Relaxed structures: Fm-3m PbSe(100) on Pnma GeS(100)

4 cells of PbSe(100) on 5 of GeS(100), with [011] along [001]; the film is strained by +3.6% and +1.5% in the plane and −0.5% along its normal. The learned potential PET-MAD placed the film on the substrate, for up to three pairs of terminations. DFT then relaxed up to 6 Å on each side of the interface, with the rest of the substrate held and the rest of the film rigid, and the same atoms of each slab alone.

The interface (50 Ge, 32 Pb, 50 S and 32 Se atoms), relaxed in r2SCAN+rVV10:
164
Lattice="0 4.4093 0 -18.0104 0 0 0 0 61.44" pbc="T T F"
Ge -15.31 2.646 6.515
Ge -11.707 2.646 6.515
Ge -8.105 2.646 6.515
Ge -4.503 2.646 6.515
Ge -0.901 2.646 6.515
S -17.108 4.247 6.826
S -13.505 4.247 6.826
S -9.903 4.247 6.826
S -6.301 4.247 6.826
S -2.699 4.247 6.826
S -15.305 2.056 8.857
S -11.703 2.056 8.857
S -8.101 2.056 8.857
S -4.499 2.056 8.857
S -0.897 2.056 8.857
Ge -17.107 0.457 9.158
Ge -13.505 0.457 9.158
Ge -9.902 0.457 9.158
Ge -6.3 0.457 9.158
Ge -2.698 0.457 9.158
Ge -15.309 3.83 11.88
Ge -11.707 3.83 11.88
Ge -8.105 3.83 11.88
Ge -4.503 3.83 11.88
Ge -0.901 3.83 11.88
S -17.11 2.235 12.175
S -13.508 2.235 12.175
S -9.906 2.235 12.175
S -6.304 2.235 12.175
S -2.702 2.235 12.175
S -15.309 0.03 14.245
S -11.707 0.03 14.245
S -8.105 0.03 14.245
S -4.503 0.03 14.245
S -0.901 0.03 14.245
Ge -17.11 1.626 14.54
Ge -13.508 1.626 14.54
Ge -9.906 1.626 14.54
Ge -6.304 1.626 14.54
Ge -2.702 1.626 14.54
Ge -15.309 2.784 17.139
Ge -11.707 2.784 17.139
Ge -8.105 2.784 17.139
Ge -4.503 2.784 17.139
Ge -0.901 2.784 17.139
S -17.11 4.379 17.435
S -13.508 4.379 17.435
S -9.906 4.379 17.435
S -6.304 4.379 17.435
S -2.702 4.379 17.435
S -15.309 2.174 19.504
S -11.707 2.174 19.504
S -8.105 2.174 19.504
S -4.503 2.174 19.504
S -0.901 2.174 19.504
Ge -17.11 0.579 19.8
Ge -13.508 0.579 19.8
Ge -9.906 0.579 19.8
Ge -6.304 0.579 19.8
Ge -2.702 0.579 19.8
Ge -15.309 3.83 22.399
Ge -11.707 3.83 22.399
Ge -8.105 3.83 22.399
Ge -4.503 3.83 22.399
Ge -0.901 3.83 22.399
S -17.11 2.235 22.694
S -13.508 2.235 22.694
S -9.906 2.235 22.694
S -6.304 2.235 22.694
S -2.702 2.235 22.694
S -15.309 0.03 24.764
S -11.707 0.03 24.764
S -8.105 0.03 24.764
S -4.503 0.03 24.764
S -0.901 0.03 24.764
Ge -17.11 1.626 25.059
Ge -13.508 1.626 25.059
Ge -9.906 1.626 25.059
Ge -6.304 1.626 25.059
Ge -2.702 1.626 25.059
Ge -15.316 2.699 27.726
Ge -11.691 2.694 27.748
Ge -8.091 2.69 27.804
Ge -4.513 2.693 27.811
Ge -0.923 2.702 27.757
S -17.114 4.296 28.049
S -13.508 4.291 28.043
S -9.902 4.291 28.045
S -6.305 4.289 28.057
S -2.71 4.297 28.053
S -15.309 2.097 30.075
S -11.72 2.087 30.106
S -0.89 2.092 30.117
S -8.119 2.074 30.186
S -4.497 2.077 30.195
Ge -17.099 0.507 30.384
Ge -13.519 0.506 30.369
Ge -9.931 0.476 30.418
Ge -2.682 0.478 30.441
Ge -6.309 0.47 30.473
Se -15.362 1.252 33.541
Se -10.85 1.274 33.542
Se -6.353 1.292 33.549
Se -1.863 1.273 33.542
Pb -17.799 3.383 33.533
Pb -13.301 3.378 33.531
Pb -8.791 3.369 33.52
Pb -4.28 3.37 33.525
Pb -15.452 1.218 36.45
Se -17.648 3.465 36.439
Se -13.142 3.466 36.443
Se -8.638 3.464 36.429
Se -4.139 3.462 36.427
Pb -10.949 1.227 36.453
Pb -6.452 1.236 36.465
Pb -1.95 1.227 36.457
Se -15.411 1.255 39.593
Se -10.908 1.255 39.593
Se -6.406 1.255 39.593
Se -1.903 1.255 39.593
Pb -17.662 3.46 39.593
Pb -13.16 3.46 39.593
Pb -8.657 3.46 39.593
Pb -4.154 3.46 39.593
Pb -15.411 1.255 42.648
Pb -10.908 1.255 42.648
Pb -6.406 1.255 42.648
Pb -1.903 1.255 42.648
Se -17.662 3.46 42.648
Se -13.16 3.46 42.648
Se -8.657 3.46 42.648
Se -4.154 3.46 42.648
Se -15.411 1.255 45.704
Se -10.908 1.255 45.704
Se -6.406 1.255 45.704
Se -1.903 1.255 45.704
Pb -17.662 3.46 45.704
Pb -13.16 3.46 45.704
Pb -8.657 3.46 45.704
Pb -4.154 3.46 45.704
Pb -15.411 1.255 48.759
Pb -10.908 1.255 48.759
Pb -6.406 1.255 48.759
Pb -1.903 1.255 48.759
Se -17.662 3.46 48.759
Se -13.16 3.46 48.759
Se -8.657 3.46 48.759
Se -4.154 3.46 48.759
Se -15.421 1.244 51.963
Se -10.919 1.244 51.963
Se -6.416 1.244 51.963
Se -1.914 1.244 51.963
Pb -17.666 3.457 51.985
Pb -13.163 3.457 51.985
Pb -8.66 3.457 51.985
Pb -4.158 3.457 51.985
Pb -15.416 1.259 54.814
Pb -10.914 1.259 54.814
Pb -6.411 1.259 54.814
Pb -1.909 1.259 54.814
Se -17.668 3.443 54.854
Se -13.166 3.443 54.854
Se -8.663 3.443 54.854
Se -4.161 3.443 54.854

The strained slab of Fm-3m PbSe(100) alone (32 Pb and 32 Se atoms), relaxed in r2SCAN+rVV10:
64
Lattice="0 4.4093 0 -18.0104 0 0 0 0 34.56" pbc="T T F"
Se -15.327 1.233 6.614
Se -10.826 1.233 6.614
Se -6.323 1.232 6.614
Se -1.819 1.231 6.614
Pb -17.831 3.437 6.664
Pb -13.329 3.439 6.665
Pb -8.828 3.439 6.665
Pb -4.324 3.438 6.664
Pb -15.459 1.235 9.508
Pb -10.957 1.235 9.509
Pb -6.454 1.234 9.508
Pb -1.951 1.234 9.509
Se -17.635 3.437 9.526
Se -13.131 3.437 9.527
Se -8.63 3.437 9.526
Se -4.127 3.437 9.526
Se -15.446 1.235 12.692
Se -10.944 1.235 12.692
Se -6.441 1.235 12.692
Se -1.938 1.235 12.692
Pb -17.697 3.44 12.692
Pb -13.195 3.44 12.692
Pb -8.692 3.44 12.692
Pb -4.19 3.44 12.692
Pb -15.446 1.235 15.747
Pb -10.944 1.235 15.747
Pb -6.441 1.235 15.747
Pb -1.938 1.235 15.747
Se -17.697 3.44 15.747
Se -13.195 3.44 15.747
Se -8.692 3.44 15.747
Se -4.19 3.44 15.747
Se -15.446 1.235 18.803
Se -10.944 1.235 18.803
Se -6.441 1.235 18.803
Se -1.938 1.235 18.803
Pb -17.697 3.44 18.803
Pb -13.195 3.44 18.803
Pb -8.692 3.44 18.803
Pb -4.19 3.44 18.803
Pb -15.446 1.235 21.858
Pb -10.944 1.235 21.858
Pb -6.441 1.235 21.858
Pb -1.938 1.235 21.858
Se -17.697 3.44 21.858
Se -13.195 3.44 21.858
Se -8.692 3.44 21.858
Se -4.19 3.44 21.858
Se -15.457 1.225 25.063
Se -10.954 1.225 25.063
Se -6.451 1.225 25.063
Se -1.949 1.225 25.063
Pb -17.701 3.437 25.084
Pb -13.198 3.437 25.084
Pb -8.695 3.437 25.084
Pb -4.193 3.437 25.084
Pb -15.452 1.24 27.913
Pb -10.949 1.24 27.913
Pb -6.446 1.24 27.913
Pb -1.944 1.24 27.913
Se -17.703 3.423 27.953
Se -13.201 3.423 27.953
Se -8.698 3.423 27.953
Se -4.196 3.423 27.953
